Relaxed structures from a DFT study of Y on Hf's site in a stack of orthorhombic Hf0.5Zr0.5O2 between TiN(111) electrodes with 5.6 more O per nm²

They can include metastable forms and reference structures, such as a clean host or a free molecule. Learned potentials proposed many of the starting structures, and made any amorphous part.

A periodic cell (Hf35N60O162Ti80YZr36), relaxed in r2SCAN:
374
Lattice="15.1531 0 0 0 10.5307 0 -0.4786 1.3889 25.1728" pbc="T T T"
Ti 1.713 2.485 0.029
Ti 7.693 2.512 0.011
Ti 4.667 2.558 0.013
Ti 9.177 5.075 0.028
Ti 12.286 5.229 0.019
Ti 1.689 7.764 0.041
Ti 4.65 7.831 0.008
Ti 7.727 7.788 0.002
Ti 10.73 7.804 0.02
Ti 9.186 10.333 0.034
Ti 3.168 10.357 0.045
Ti 3.204 5.113 0.067
N 12.247 3.444 1.003
N 1.662 0.759 1.13
N 4.68 0.777 1.116
N 7.692 0.766 1.123
N 10.714 0.759 1.096
N 13.773 0.828 1.053
N 0.179 3.426 1.077
N 6.188 3.423 1.111
N 1.647 6.018 1.117
N 7.695 6.033 1.118
N 10.742 6.005 1.07
N 4.686 6.061 1.136
N 13.778 6.074 1.115
N 0.129 8.691 1.073
N 6.195 8.684 1.104
N 12.269 8.707 1.08
N 3.184 3.389 1.165
N 9.185 3.363 1.16
N 9.216 8.628 1.152
N 3.17 8.651 1.166
Ti 12.274 1.681 2.25
Ti 13.786 4.304 2.246
Ti 9.22 1.64 2.295
Ti 0.118 1.654 2.28
Ti 3.158 1.651 2.303
Ti 6.189 1.662 2.301
Ti 1.658 4.285 2.295
Ti 4.695 4.279 2.329
Ti 7.686 4.27 2.32
Ti 10.721 4.265 2.27
Ti 0.113 6.927 2.293
Ti 3.185 6.93 2.32
Ti 6.19 6.926 2.299
Ti 9.224 6.913 2.296
Ti 12.272 6.939 2.294
Ti 4.682 9.54 2.317
Ti 7.702 9.536 2.317
Ti 10.728 9.546 2.28
Ti 1.661 9.556 2.295
Ti 13.771 9.588 2.26
N 1.641 2.537 3.536
N 10.741 2.533 3.522
N 13.772 2.55 3.507
N 0.128 5.175 3.527
N 9.216 5.15 3.544
N 12.259 5.175 3.511
N 1.639 7.801 3.534
N 10.747 7.795 3.534
N 13.775 7.812 3.519
N 0.129 10.443 3.525
N 9.211 10.412 3.545
N 12.262 10.448 3.502
N 4.681 2.519 3.563
N 7.702 2.512 3.564
N 3.166 5.167 3.555
N 6.189 5.15 3.565
N 4.685 7.792 3.569
N 7.706 7.777 3.562
N 3.168 10.432 3.554
N 6.188 10.412 3.558
Ti 12.267 3.431 4.748
Ti 7.686 0.744 4.805
Ti 1.637 0.796 4.784
Ti 4.687 0.769 4.808
Ti 10.735 0.778 4.76
Ti 13.773 0.783 4.766
Ti 0.118 3.425 4.771
Ti 3.158 3.41 4.799
Ti 6.199 3.37 4.83
Ti 9.225 3.413 4.786
Ti 4.685 6.034 4.806
Ti 7.69 6.017 4.809
Ti 10.729 6.04 4.779
Ti 13.774 6.039 4.787
Ti 1.638 6.058 4.787
Ti 6.203 8.638 4.83
Ti 0.122 8.69 4.772
Ti 3.154 8.674 4.798
Ti 9.223 8.663 4.788
Ti 12.277 8.689 4.752
N 12.263 1.68 5.933
N 10.737 4.321 5.931
N 10.743 9.579 5.912
N 6.182 1.601 6.025
N 9.227 1.635 5.957
N 0.132 1.667 5.979
N 3.161 1.68 5.952
N 7.71 4.237 6.023
N 1.636 4.31 5.951
N 4.663 4.269 5.988
N 13.756 4.303 5.972
N 0.137 6.932 5.976
N 3.161 6.948 5.958
N 6.183 6.87 6.026
N 9.235 6.905 5.971
N 12.261 6.945 5.952
N 4.666 9.535 5.989
N 7.712 9.496 6.022
N 1.641 9.579 5.952
N 13.768 9.571 5.955
Ti 1.686 2.568 7.047
Ti 10.753 2.578 6.994
Ti 3.133 5.212 7.048
Ti 12.198 5.185 7.035
Ti 10.762 7.861 7.029
Ti 12.202 10.449 7.009
Ti 3.14 10.481 7.048
Ti 7.711 2.443 7.098
Ti 4.651 2.537 7.092
Ti 13.762 2.565 7.056
Ti 6.18 5.089 7.104
Ti 0.138 5.175 7.066
Ti 9.236 5.165 7.081
Ti 7.716 7.704 7.106
Ti 1.677 7.837 7.053
Ti 4.657 7.806 7.093
Ti 13.775 7.834 7.057
Ti 0.138 10.432 7.064
Ti 6.193 10.352 7.109
Ti 9.25 10.426 7.068
O 10.748 0.786 8.158
O 1.622 0.841 8.329
O 3.159 3.489 8.287
O 1.622 6.109 8.335
O 10.737 6.142 8.269
O 3.16 8.753 8.285
O 12.306 8.766 8.308
O 9.279 3.353 8.427
O 12.275 3.473 8.359
O 4.559 0.629 8.526
O 7.595 0.617 8.503
O 13.96 0.795 8.528
O 6.313 3.224 8.492
O -0.039 3.42 8.52
O 4.551 5.896 8.525
O 7.536 5.884 8.502
O 13.978 6.064 8.534
O 6.318 8.494 8.493
O 9.337 8.529 8.499
O -0.024 8.685 8.52
Hf 0.477 1.774 9.795
Hf 13.466 4.413 9.809
Hf 0.463 7.036 9.794
Hf 13.442 9.682 9.804
Hf 5.856 1.567 9.889
Y 10.643 2.015 9.927
Hf 8.057 4.206 9.899
Hf 5.862 6.83 9.877
Hf 8.076 9.494 9.897
Hf 3.307 4.585 10.023
Hf 10.598 7.19 10.023
Hf 3.31 9.844 10.02
O 12.085 5.816 10.608
O 1.86 3.176 10.651
O 9.245 5.778 10.71
O 1.841 8.444 10.652
O 12.14 11.048 10.715
O 4.616 3.14 10.788
O 4.607 8.406 10.782
O 12.017 8.516 10.833
O 1.924 0.634 10.87
O 7.259 2.556 10.889
O 6.644 5.19 10.888
O 1.904 5.894 10.872
O 7.231 7.841 10.919
O 6.636 10.449 10.876
O 9.271 11.006 10.865
O 12.093 3.338 10.965
O 14.553 3.168 11.137
O 14.505 8.438 11.143
O 14.604 11.067 11.136
O 14.568 5.809 11.162
O 9.461 8.603 11.202
O 4.434 0.679 11.267
O 9.452 3.379 11.337
O 4.432 5.945 11.258
Zr 3.08 2.117 12.098
Zr 10.877 4.694 12.125
Zr 3.078 7.383 12.096
Zr 10.857 10.022 12.091
Zr 13.061 1.912 12.177
Zr 0.905 4.549 12.185
Zr 13.041 7.203 12.169
Zr 0.913 9.822 12.174
O 10.668 6.798 12.297
Zr 8.481 1.707 12.426
Zr 5.468 4.345 12.43
Zr 8.464 7.021 12.408
Zr 5.46 9.617 12.432
O 1.66 3.062 13.448
O 6.88 3.125 13.436
O 12.426 5.642 13.393
O 7.084 5.764 13.408
O 2.133 5.852 13.443
O 6.898 8.39 13.425
O 11.912 8.53 13.432
O 7.032 11.015 13.42
O 2.119 11.109 13.448
O 11.834 3.198 13.46
O 1.657 8.336 13.451
O 12.313 10.979 13.45
O 4.323 2.673 13.703
O 4.336 7.938 13.695
O 9.632 10.522 13.737
O 9.686 5.194 13.82
O 14.213 2.446 13.906
O -0.178 5.058 13.945
O 14.214 7.704 13.885
O -0.227 10.355 13.895
O 9.201 2.559 14.146
O 4.715 5.248 14.103
O 9.197 7.853 14.136
O 4.692 10.515 14.109
Hf 10.914 1.599 14.629
Hf 10.936 6.87 14.578
Hf 0.727 1.561 14.717
Hf 5.838 1.634 14.719
Hf 3.03 4.242 14.668
Hf 8.104 4.247 14.724
Hf 13.264 4.187 14.692
Hf 0.727 6.83 14.709
Hf 5.857 6.896 14.718
Hf 3.023 9.503 14.675
Hf 8.098 9.535 14.721
Hf 13.255 9.49 14.698
O 11.86 2.967 15.935
O 12.2 5.61 15.865
O 11.85 8.236 15.91
O 12.202 10.861 15.944
O 1.755 2.954 15.967
O 6.776 3.013 15.994
O 2.106 5.592 15.979
O 7.142 5.646 15.963
O 1.758 8.216 15.973
O 6.79 8.282 15.988
O 2.093 10.852 15.988
O 7.141 10.92 15.969
O 9.838 1.084 16.421
O 4.117 3.713 16.416
O 9.847 6.365 16.369
O 4.121 8.978 16.414
O 14.254 8.952 16.45
O -0.291 1.036 16.463
O 4.789 1.131 16.507
O 14.234 3.684 16.479
O 9.129 3.757 16.5
O -0.28 6.309 16.459
O 4.796 6.4 16.493
O 9.134 9.039 16.495
Zr 13.196 1.926 17.228
Zr 8.195 1.963 17.241
Zr 10.835 4.595 17.167
Zr 8.222 7.219 17.239
Zr 13.207 7.213 17.188
Zr 10.818 9.853 17.227
Zr 3.121 1.958 17.287
Zr 0.734 4.571 17.268
Zr 5.755 4.599 17.262
Zr 3.129 7.22 17.276
Zr 0.728 9.839 17.298
Zr 5.76 9.861 17.255
O 12.199 5.853 18.423
O 11.824 3.219 18.477
O 7.142 5.903 18.522
O 11.852 8.482 18.472
O 12.189 11.125 18.538
O 7.146 11.155 18.525
O 1.758 3.263 18.58
O 6.803 3.273 18.574
O 2.087 5.889 18.57
O 1.776 8.529 18.585
O 6.791 8.533 18.578
O 2.076 11.167 18.587
O 9.794 5.192 18.893
O 14.251 7.839 18.936
O 9.185 2.541 18.994
O 14.25 2.53 18.951
O 4.147 2.589 19.029
O -0.31 5.192 18.984
O 4.717 5.207 18.99
O 9.205 7.826 18.97
O 4.158 7.852 19.019
O -0.305 10.446 19.035
O 9.805 10.441 18.988
O 4.724 10.475 18.988
Hf 13.159 4.269 19.702
Hf 10.891 6.901 19.72
Hf 0.701 1.669 19.824
Hf 5.818 1.668 19.768
Hf 10.842 1.661 19.772
Hf 3.091 4.299 19.841
Hf 8.206 4.303 19.787
Hf 0.695 6.925 19.774
Hf 5.82 6.93 19.773
Hf 8.171 9.54 19.798
Hf 13.165 9.523 19.763
Hf 3.13 9.554 19.838
O 12.174 5.603 20.937
O 11.835 2.978 21.045
O 11.812 8.251 21.029
O 7.102 5.58 21.073
O 7.109 10.857 21.074
O 12.198 10.926 21.137
O 1.696 2.98 21.173
O 6.757 2.985 21.179
O 2.071 5.624 21.17
O 6.794 8.218 21.199
O 1.682 8.251 21.18
O 2.118 10.872 21.174
O 14.204 3.631 21.35
O 9.708 6.252 21.293
O 9.216 3.624 21.444
O -0.348 6.34 21.415
O 4.73 6.284 21.411
O 14.156 8.96 21.428
O 9.735 11.526 21.41
O 4.749 11.556 21.421
O 4.116 3.644 21.545
O 4.127 8.879 21.549
O 9.204 8.885 21.477
O -0.311 11.542 21.525
Zr 8.191 1.927 22.235
Zr 10.814 9.81 22.224
Zr 3.149 1.923 22.264
Zr 13.265 2.051 22.339
Zr 10.84 4.67 22.288
Zr 3.135 7.114 22.306
Zr 8.215 7.094 22.278
Zr 0.598 9.792 22.264
Zr 0.459 4.688 22.361
Zr 5.69 4.675 22.386
Zr 5.689 9.92 22.391
Zr 13.255 7.238 22.508
O 11.695 6.251 23.314
O 14.044 5.458 23.609
O 11.826 3.175 23.734
O 11.838 8.765 23.716
O -0.305 2.997 23.824
O 9.553 5.291 23.792
O 7.012 5.811 23.752
O -0.272 8.375 23.814
O 7.162 10.995 23.773
O 5.707 3.178 23.899
O 1.429 5.676 23.922
O 4.206 5.697 23.853
O 5.704 8.46 23.919
O 1.207 10.887 23.932
O 4.207 10.945 23.855
O 13.306 11.141 23.882
O 8.643 2.836 23.996
O 2.715 2.955 23.978
O 8.707 8.173 23.979
O 2.7 8.256 23.968
O 10.209 10.877 23.96
Ti 13.375 3.978 25.08
Ti -0.361 6.599 25.104
Ti 13.294 9.196 25.103
Ti -0.31 11.866 25.144
Ti 11.762 11.855 25.148
Ti 10.17 3.891 25.165
Ti 5.676 6.573 25.166
Ti 5.703 11.833 25.156

A periodic cell (Hf35N60O162Ti80YZr36), relaxed in r2SCAN:
374
Lattice="15.1531 0 0 0 10.5307 0 -0.4786 1.3889 25.1728" pbc="T T T"
Ti 1.706 2.482 0.033
Ti 7.687 2.509 0.013
Ti 4.66 2.559 0.011
Ti 9.17 5.071 0.03
Ti 12.281 5.224 0.023
Ti 1.681 7.76 0.044
Ti 4.644 7.832 0.006
Ti 7.722 7.786 0.003
Ti 10.726 7.804 0.022
Ti 9.181 10.331 0.035
Ti 3.164 10.355 0.045
Ti 3.2 5.109 0.068
N 12.242 3.44 1.008
N 1.656 0.755 1.132
N 4.674 0.777 1.117
N 7.687 0.764 1.125
N 10.708 0.756 1.099
N 13.767 0.825 1.057
N 0.172 3.422 1.082
N 6.181 3.422 1.112
N 1.642 6.014 1.12
N 7.69 6.032 1.121
N 10.736 6.002 1.072
N 4.68 6.061 1.136
N 13.772 6.07 1.116
N 0.123 8.687 1.078
N 6.189 8.684 1.104
N 12.263 8.704 1.084
N 3.177 3.387 1.167
N 9.181 3.361 1.162
N 3.162 8.649 1.167
N 9.211 8.626 1.154
Ti 3.152 1.65 2.304
Ti 9.214 1.638 2.298
Ti 0.111 1.652 2.285
Ti 6.183 1.661 2.303
Ti 12.268 1.679 2.253
Ti 1.65 4.282 2.299
Ti 4.686 4.276 2.33
Ti 7.68 4.268 2.318
Ti 10.717 4.262 2.275
Ti 13.78 4.299 2.253
Ti 0.105 6.924 2.296
Ti 3.179 6.928 2.321
Ti 6.183 6.925 2.3
Ti 9.218 6.911 2.298
Ti 12.266 6.937 2.298
Ti 4.674 9.537 2.317
Ti 7.696 9.534 2.317
Ti 10.723 9.543 2.283
Ti 1.654 9.552 2.298
Ti 13.765 9.583 2.266
N 1.631 2.534 3.542
N 10.736 2.53 3.527
N 13.764 2.546 3.514
N 9.211 5.149 3.546
N 0.12 5.171 3.532
N 12.253 5.17 3.517
N 1.631 7.796 3.538
N 10.741 7.79 3.538
N 13.767 7.806 3.526
N 0.121 10.44 3.529
N 9.206 10.41 3.546
N 12.256 10.444 3.507
N 4.673 2.518 3.564
N 7.695 2.511 3.565
N 3.156 5.165 3.556
N 6.182 5.15 3.563
N 4.677 7.79 3.57
N 7.7 7.777 3.563
N 3.159 10.43 3.554
N 6.181 10.412 3.557
Ti 7.678 0.738 4.807
Ti 1.628 0.79 4.785
Ti 4.678 0.766 4.808
Ti 10.73 0.772 4.765
Ti 13.764 0.779 4.771
Ti 0.106 3.425 4.784
Ti 3.149 3.408 4.802
Ti 6.191 3.377 4.826
Ti 9.212 3.412 4.784
Ti 12.258 3.429 4.758
Ti 4.675 6.03 4.806
Ti 7.684 6.012 4.809
Ti 10.726 6.036 4.787
Ti 13.767 6.029 4.797
Ti 1.627 6.051 4.791
Ti 6.194 8.643 4.825
Ti 0.115 8.686 4.777
Ti 3.145 8.673 4.8
Ti 9.216 8.664 4.789
Ti 12.269 8.688 4.757
N 12.254 1.674 5.942
N 10.734 4.316 5.934
N 1.635 9.575 5.949
N 10.736 9.575 5.915
N 6.173 1.6 6.026
N 9.221 1.635 5.959
N 0.118 1.661 5.989
N 3.152 1.679 5.955
N 7.702 4.24 6.017
N 1.624 4.307 5.957
N 4.65 4.271 5.982
N 13.747 4.294 5.986
N 0.128 6.924 5.985
N 3.15 6.945 5.965
N 6.175 6.867 6.024
N 9.228 6.904 5.975
N 12.25 6.932 5.963
N 4.656 9.537 5.983
N 7.706 9.498 6.018
N 13.76 9.567 5.962
Ti 10.741 2.577 7.006
Ti 3.123 5.203 7.048
Ti 10.754 7.864 7.035
Ti 12.191 10.443 7.02
Ti 3.13 10.475 7.046
Ti 4.642 2.546 7.09
Ti 7.704 2.452 7.092
Ti 1.673 2.568 7.053
Ti 13.752 2.556 7.073
Ti 6.167 5.077 7.102
Ti 0.124 5.165 7.084
Ti 9.233 5.156 7.074
Ti 12.201 5.171 7.062
Ti 7.705 7.711 7.102
Ti 1.664 7.841 7.059
Ti 4.652 7.814 7.091
Ti 13.763 7.825 7.063
Ti 6.183 10.34 7.109
Ti 0.135 10.418 7.068
Ti 9.246 10.422 7.072
O 10.732 0.795 8.167
O 1.615 0.833 8.335
O 3.151 3.486 8.295
O 1.617 6.1 8.343
O 10.734 6.138 8.27
O 3.155 8.757 8.285
O 12.299 8.761 8.314
O 9.265 3.352 8.41
O 4.555 0.641 8.517
O 7.583 0.624 8.477
O 13.961 0.784 8.523
O 6.301 3.242 8.482
O -0.039 3.404 8.515
O 12.212 3.423 8.454
O 4.545 5.901 8.524
O 7.52 5.902 8.477
O 13.958 6.074 8.548
O 6.294 8.495 8.475
O 9.33 8.524 8.503
O -0.02 8.677 8.513
Hf 0.462 1.769 9.794
Hf 13.421 4.397 9.844
Hf 0.45 7.029 9.797
Hf 13.452 9.676 9.802
Hf 5.845 1.589 9.876
Y 10.698 2.05 9.94
Hf 8.053 4.253 9.864
Hf 5.851 6.849 9.871
Hf 8.083 9.52 9.892
Hf 3.29 4.598 10.023
Hf 10.585 7.178 10.022
Hf 3.301 9.861 10.017
O 12.041 5.731 10.619
O 1.823 3.193 10.663
O 9.171 5.871 10.663
O 1.838 8.458 10.653
O 12.157 11.024 10.691
O 4.609 3.157 10.781
O 4.598 8.415 10.768
O 12.025 8.492 10.839
O 6.605 10.459 10.828
O 9.228 11.003 10.816
O 1.924 0.654 10.874
O 7.275 2.574 10.871
O 6.629 5.205 10.875
O 1.895 5.911 10.88
O 7.208 7.883 10.926
O 14.467 3.151 11.127
O 14.514 8.435 11.142
O 14.61 11.061 11.142
O 14.556 5.804 11.175
O 9.474 8.623 11.218
O 4.43 0.697 11.261
O 9.47 3.484 11.25
O 4.422 5.956 11.253
Zr 3.082 2.131 12.095
Zr 3.082 7.4 12.091
Zr 10.877 10.001 12.09
Zr 13.04 1.954 12.179
Zr 0.913 4.569 12.199
Zr 10.924 4.674 12.154
Zr 13.059 7.206 12.182
Zr 0.92 9.838 12.182
O 10.703 1.593 12.313
O 10.653 6.775 12.301
Zr 8.51 1.779 12.378
Zr 5.47 4.362 12.422
Zr 8.456 7.036 12.392
Zr 5.485 9.615 12.399
O 6.911 3.145 13.401
O 12.456 5.695 13.429
O 7.104 5.773 13.403
O 2.148 5.864 13.441
O 6.908 8.409 13.43
O 11.913 8.53 13.423
O 7.112 11.042 13.371
O 2.149 11.128 13.447
O 1.681 3.081 13.456
O 11.924 3.281 13.465
O 1.683 8.352 13.455
O 12.4 10.95 13.461
O 4.35 2.686 13.69
O 4.352 7.944 13.686
O 9.716 10.445 13.807
O 14.248 2.472 13.902
O 9.748 5.156 13.894
O 14.241 7.728 13.874
O -0.172 10.352 13.932
O -0.15 5.085 13.955
O 4.733 5.26 14.103
O 4.744 10.518 14.086
O 9.181 2.536 14.176
O 9.183 7.815 14.155
Hf 10.948 1.605 14.599
Hf 10.939 6.869 14.584
Hf 0.742 1.574 14.719
Hf 5.882 1.64 14.686
Hf 13.308 4.225 14.716
Hf 3.049 4.254 14.672
Hf 8.124 4.26 14.73
Hf 0.754 6.854 14.716
Hf 5.873 6.911 14.717
Hf 3.056 9.524 14.666
Hf 8.13 9.534 14.721
Hf 13.279 9.492 14.697
O 11.874 2.974 15.921
O 12.219 5.623 15.887
O 11.87 8.248 15.905
O 7.162 10.929 15.945
O 12.222 10.878 15.939
O 1.774 2.969 15.971
O 6.788 3.022 15.977
O 2.126 5.612 15.977
O 7.159 5.658 15.963
O 1.781 8.237 15.974
O 6.803 8.291 15.992
O 2.123 10.868 15.989
O 9.868 1.099 16.418
O 4.129 3.728 16.421
O 9.872 6.38 16.405
O 4.143 8.989 16.407
O -0.267 1.053 16.474
O 4.812 1.145 16.48
O 14.252 3.692 16.5
O 9.131 3.772 16.521
O -0.265 6.32 16.457
O 4.814 6.412 16.493
O 9.144 9.047 16.51
O 14.27 8.962 16.465
Zr 13.207 1.933 17.223
Zr 8.217 1.969 17.227
Zr 10.848 4.602 17.169
Zr 8.233 7.229 17.242
Zr 13.217 7.221 17.192
Zr 5.782 9.876 17.24
Zr 10.839 9.865 17.215
Zr 3.145 1.962 17.28
Zr 0.76 4.582 17.272
Zr 5.773 4.607 17.258
Zr 3.149 7.233 17.276
Zr 0.75 9.854 17.293
O 12.217 5.855 18.433
O 11.836 3.219 18.473
O 7.157 5.905 18.523
O 11.86 8.485 18.47
O 12.207 11.126 18.533
O 7.162 11.159 18.512
O 1.772 3.269 18.582
O 6.814 3.275 18.566
O 2.103 5.897 18.568
O 1.789 8.537 18.584
O 6.8 8.54 18.578
O 2.092 11.176 18.587
O 9.816 5.187 18.911
O 14.258 7.838 18.948
O 9.193 2.539 18.997
O 14.255 2.53 18.961
O 4.162 2.595 19.029
O -0.291 5.193 18.991
O 4.732 5.214 18.989
O 9.208 7.824 18.987
O 4.169 7.86 19.023
O -0.285 10.446 19.041
O 9.822 10.443 18.985
O 4.735 10.485 18.973
Hf 13.172 4.273 19.702
Hf 10.903 6.905 19.721
Hf 0.711 1.674 19.823
Hf 5.833 1.671 19.76
Hf 10.856 1.662 19.767
Hf 3.105 4.305 19.839
Hf 8.216 4.303 19.783
Hf 0.709 6.931 19.775
Hf 5.834 6.935 19.771
Hf 8.186 9.546 19.793
Hf 13.178 9.526 19.761
Hf 3.142 9.566 19.833
O 12.191 5.61 20.946
O 11.842 2.985 21.043
O 11.82 8.256 21.03
O 7.117 5.585 21.074
O 7.122 10.864 21.069
O 12.209 10.932 21.134
O 1.704 2.987 21.175
O 6.765 2.99 21.176
O 2.086 5.632 21.173
O 6.801 8.226 21.2
O 1.691 8.259 21.179
O 2.128 10.879 21.178
O 9.725 6.262 21.304
O 9.221 3.631 21.449
O 14.21 3.637 21.357
O -0.332 6.347 21.42
O 4.746 6.29 21.414
O 14.16 8.965 21.435
O 9.75 11.534 21.41
O 4.761 11.556 21.415
O 4.126 3.649 21.545
O 4.136 8.886 21.547
O 9.21 8.896 21.484
O -0.302 11.547 21.529
Zr 8.203 1.933 22.23
Zr 10.825 9.816 22.223
Zr 3.162 1.929 22.261
Zr 13.272 2.054 22.339
Zr 10.849 4.673 22.288
Zr 3.15 7.128 22.299
Zr 8.225 7.1 22.275
Zr 0.605 9.796 22.263
Zr 0.47 4.692 22.358
Zr 5.702 4.678 22.384
Zr 5.702 9.925 22.388
Zr 13.258 7.235 22.503
O 11.7 6.253 23.319
O 14.045 5.455 23.608
O 11.824 3.174 23.735
O 11.836 8.764 23.72
O -0.31 2.993 23.832
O 9.559 5.291 23.798
O 7.014 5.81 23.756
O -0.278 8.372 23.82
O 7.159 10.993 23.773
O 5.703 3.179 23.899
O 1.421 5.667 23.933
O 4.203 5.7 23.853
O 5.699 8.461 23.918
O 1.199 10.882 23.94
O 4.203 10.95 23.852
O 13.3 11.14 23.883
O 8.639 2.836 23.998
O 2.71 2.952 23.979
O 8.702 8.17 23.984
O 2.695 8.253 23.968
O 10.206 10.876 23.962
Ti 13.371 3.978 25.081
Ti -0.365 6.592 25.106
Ti 13.29 9.197 25.106
Ti -0.318 11.862 25.148
Ti 10.165 3.89 25.167
Ti 5.672 6.572 25.167
Ti 5.697 11.833 25.155
Ti 11.758 11.852 25.151
